Relaxed surfaces of SrB2S4 (R-3)

Miller indices refer to the conventional cell with roughly a = 8.6 Å, c = 21.5 Å. A slab's termination, or an adsorbate's site, needn't be the most stable one. Unless it was free, the lattice is the bulk crystal's, which may come from another functional.

A (01-15) slab (18 B, 36 S and 9 Sr atoms), relaxed in r2SCAN:
63
Lattice="8.6868 0 0 4.3434 14.4895 0 0 0 26.7653" pbc="T T F"
S 5.976 10.481 8.266
S 7.349 2.601 8.536
S 3.126 9.271 8.555
S 9.167 7.686 8.858
B 10.955 7.72 8.917
B 4.958 9.189 8.854
S 1.222 0.853 9.093
B 8.098 1.091 9.102
S 3.062 6.101 9.281
Sr 8.615 10.555 9.575
S 11.22 14.297 9.597
B 4.743 6.323 9.931
S 5.715 7.834 9.868
Sr 4.69 1.987 10.022
Sr 8.536 4.981 9.97
B 6.083 13.91 10.091
S 7.853 13.663 10.283
B 11.913 12.982 10.648
S 5.58 4.891 10.683
S 4.989 12.744 10.949
S 2.148 3.598 11.475
S 10.874 11.776 11.474
S 7.202 10.43 12.195
B 1.138 2.459 12.414
S 8.041 2.847 12.435
S 9.745 8.762 12.751
B 7.943 8.945 12.843
S 5.241 1.541 12.943
B 7.022 1.501 13.115
S 1.925 1.085 13.274
Sr 8.705 12.929 13.314
Sr 4.343 4.409 13.383
S 6.761 7.732 13.491
Sr 4.325 10.378 13.452
B 10.352 7.316 13.651
S 3.445 7.277 13.822
B 5.087 14.362 13.922
S 7.629 0.056 14.014
S 9.332 5.97 14.331
B 7.548 6.359 14.352
S 5.829 12.878 14.57
S 6.539 5.219 15.29
S 10.843 11.532 15.291
S 8.042 10.563 15.816
S 3.106 3.926 16.083
B 9.804 10.325 16.117
S 5.177 9.644 16.483
Sr 3.997 6.831 16.743
B 6.947 9.398 16.674
B 3.943 2.494 16.834
Sr 8.838 3.837 16.796
S 2.971 0.983 16.897
S 10.497 9.01 17.168
Sr 4.415 12.752 17.191
S 5.625 2.716 17.484
B 9.276 7.727 17.664
S 7.465 7.964 17.672
B 6.419 1.098 17.848
S 8.206 1.132 17.908
B 8.072 14.118 17.911
S 10.024 6.217 18.23
S 9.904 14.036 18.211
S 7.055 12.826 18.499

A (0001) slab (12 B, 24 S and 6 Sr atoms), relaxed in r2SCAN:
42
Lattice="8.6868 0 0 -4.3434 7.523 0 0 0 28.7526" pbc="T T F"
S 0.825 2.763 8.913
S -2.363 5.427 8.913
S 1.539 6.856 8.913
B 5.077 0.911 9.026
B 2.594 2.67 9.026
B 5.359 3.941 9.026
S 3.266 0.987 9.052
S 6.2 2.335 9.052
S 3.565 4.202 9.052
Sr 0 0 9.526
Sr 0 5.015 10.593
S 6.844 0.287 12.483
S 1.17 1.452 12.483
S 5.016 5.783 12.483
B -0.635 1.643 12.632
B 3.238 6.152 12.632
B -2.603 7.251 12.632
S -1.368 3.25 12.821
S 2.213 4.714 12.821
S -0.845 7.083 12.821
Sr 4.343 2.508 13.748
Sr 0 5.015 15.005
S 5.189 0.44 15.932
S 2.13 2.809 15.932
S 5.711 4.273 15.932
B 6.946 0.272 16.121
B 1.106 1.372 16.121
B 4.978 5.88 16.121
S -0.673 1.74 16.27
S 3.173 6.071 16.27
S -2.5 7.236 16.27
Sr 4.343 2.508 18.16
Sr 0 0 19.227
S 0.778 3.321 19.7
B -1.016 3.582 19.727
B 1.749 4.853 19.727
S -1.856 5.188 19.7
S 1.078 6.536 19.7
B -0.734 6.612 19.727
S 2.805 0.667 19.839
S 6.707 2.096 19.839
S 3.519 4.76 19.839

A (10-17) slab (24 B, 48 S and 12 Sr atoms), relaxed in r2SCAN with the first 34 atoms held:
84
Lattice="8.6868 0 0 -4.3434 18.9965 0 0 0 26.3997" pbc="T T F"
B 5.425 12.385 11.032
B -0.649 3.842 11.346
S 1.154 3.954 11.482
B 2.613 13.423 11.461
S 0.837 13.22 11.558
S -2.494 13.931 11.581
Sr 0 0 11.762
S 6.838 5.066 11.942
S 3.506 5.776 11.966
S 3.189 15.043 12.041
B 1.73 5.574 12.063
B 4.992 15.154 12.177
B -1.082 6.612 12.492
S 0.695 6.913 12.707
Sr 0 10.433 12.782
S 6.587 8.027 12.898
S -2.937 16.581 12.948
S 2.937 9.367 13.452
S 2.1 17.921 13.502
Sr 0 15.515 13.617
S 3.649 0.038 13.693
B 5.425 0.34 13.908
B 3.695 10.794 14.222
B 2.613 1.378 14.337
S 0.837 1.175 14.433
S 5.498 10.905 14.358
S 6.193 1.886 14.457
Sr 4.343 6.952 14.638
S 2.494 12.017 14.818
S -0.837 12.728 14.842
S 3.189 2.998 14.917
B -2.613 12.525 14.938
B 4.992 3.109 15.053
B 3.262 13.564 15.368
S 2.344 4.006 7.646
S -0.976 14.447 7.764
S -0.543 5.052 7.873
B 1.258 5.351 8.075
Sr 0.285 2.033 8.338
B -0.332 15.938 8.471
S 1.479 16.209 8.482
B 7.065 6.37 8.573
S 5.328 6.143 8.734
S 1.978 6.926 8.661
B 1.945 17.937 8.767
S 3.698 18.292 8.846
S 5.09 0.332 8.907
Sr -0.019 12.133 9.016
S -1.038 8.034 9.059
B 0.757 8.155 9.202
S -1.562 17.083 9.243
B -0.904 18.743 9.411
S 1.482 9.63 9.939
Sr 4.311 3.573 9.952
S 2.432 1.074 10.149
S -2.244 10.966 10.59
S 7.227 2.408 10.652
Sr 4.376 8.469 10.675
S 3.645 12.079 10.825
S 5.042 13.869 15.575
S 5.803 4.543 15.748
Sr 4.311 17.479 15.725
S 2.244 14.982 15.809
S 1.912 5.877 16.25
Sr 0.032 3.378 16.447
S -1.482 16.318 16.46
B 0.904 7.205 16.989
S 1.562 8.865 17.156
B -0.757 17.793 17.197
S 1.038 17.914 17.341
Sr 0.019 13.816 17.384
S -0.746 6.62 17.493
S 4.989 7.656 17.554
B 6.741 8.011 17.633
S 2.365 0.025 17.739
S 7.702 0.809 17.666
B 5.965 0.581 17.827
S -1.479 9.739 17.918
B 0.332 10.01 17.928
Sr 4.058 4.918 18.061
B 3.086 1.6 18.325
S 4.887 1.899 18.526
S 0.976 11.501 18.636
S 1.999 2.945 18.754

A (01-12) slab (12 B, 24 S and 6 Sr atoms), relaxed in r2SCAN with the first 18 atoms held:
42
Lattice="8.6868 0 0 0 8.8255 0 0 0 28.7487" pbc="T T F"
S 5.038 1.896 11.648
S 0.837 5.966 11.866
B 2.613 6.018 12.084
S 6.193 5.793 12.555
S 2.244 1.475 12.697
S 3.189 5.11 13.546
B 4.992 4.953 13.626
Sr 0 3.47 13.675
S 7.28 0.651 13.89
S 5.75 3.9 14.858
Sr 4.343 1.081 15.073
B 8.038 8.423 15.123
S 1.154 8.266 15.203
S 2.1 3.076 16.051
S 6.838 7.582 16.193
B 1.73 7.358 16.665
S 3.506 7.41 16.883
S 7.992 2.655 17.1
S 2.722 4.832 7.668
B 3.554 3.809 8.82
S 5.406 3.684 8.929
Sr 0.144 4.955 9.18
S 6.599 7.216 9.832
S 2.46 2.815 9.918
B 5.99 2.766 10.377
S 7.781 2.701 10.647
S 3.653 6.87 10.85
B 5.467 6.615 11.084
B 3.258 2.104 11.371
Sr 8.599 8.765 11.414
Sr 4.431 4.611 17.334
B 1.086 2.446 17.377
B 7.563 6.761 17.664
S 0.69 6.506 17.899
S 5.249 1.85 18.102
B 7.04 1.784 18.372
S 1.884 1.736 18.831
S 6.431 6.159 18.917
Sr 4.2 8.421 19.569
S 7.624 0.866 19.82
B 0.789 0.741 19.929
S 1.621 8.544 21.08

A (0001) slab (18 B, 36 S and 9 Sr atoms), relaxed in r2SCAN with the first 23 atoms held:
63
Lattice="8.6868 0 0 -4.3434 7.523 0 0 0 36.0145" pbc="T T F"
Sr 4.343 2.508 13.791
Sr 0 5.015 14.962
S 5.18 0.4 15.988
S 2.1 2.837 15.988
S 5.75 4.286 15.988
B 6.956 0.25 16.154
B 1.082 1.374 16.154
S -0.695 1.734 16.238
B 4.992 5.899 16.154
S 3.189 6.054 16.238
S -2.494 7.258 16.238
Sr 4.343 2.508 18.007
S 0.695 3.281 19.777
S -1.849 5.281 19.777
S 1.154 6.484 19.777
B -1.082 3.642 19.86
B 1.73 4.765 19.86
B -0.649 6.639 19.86
S 2.937 0.729 20.027
S 6.587 2.179 20.027
S 3.506 4.615 20.027
Sr 0 0 21.053
Sr 4.343 2.508 22.224
S 0.824 2.756 8.916
S -2.369 5.432 8.916
S 1.545 6.859 8.916
B 5.082 0.914 9.021
S 3.27 0.983 9.039
S 6.2 2.34 9.039
B 2.594 2.665 9.021
B 5.355 3.944 9.021
S 3.56 4.2 9.039
Sr 0 0 9.545
Sr 0 5.015 10.584
S 6.842 0.279 12.511
S 1.164 1.458 12.511
S 5.024 5.786 12.511
B -0.642 1.641 12.651
B 3.244 6.147 12.651
B -2.602 7.259 12.651
S -1.381 3.249 12.808
S 2.22 4.703 12.808
S -0.839 7.094 12.808
S 6.467 0.313 23.206
S 1.381 1.766 23.206
S 5.183 5.444 23.206
B 0.642 3.375 23.363
B -1.742 5.28 23.363
B 1.1 6.392 23.363
S -1.164 3.558 23.503
S 1.844 4.736 23.503
S -0.68 6.752 23.503
Sr 0 0 25.431
Sr 0 5.015 26.47
S 5.127 0.816 26.976
B 3.332 1.071 26.994
B 6.093 2.35 26.994
S 2.487 2.675 26.976
S 5.417 4.032 26.976
B 3.605 4.102 26.994
S -0.824 2.26 27.098
S 2.798 5.68 27.098
S -1.975 7.107 27.098
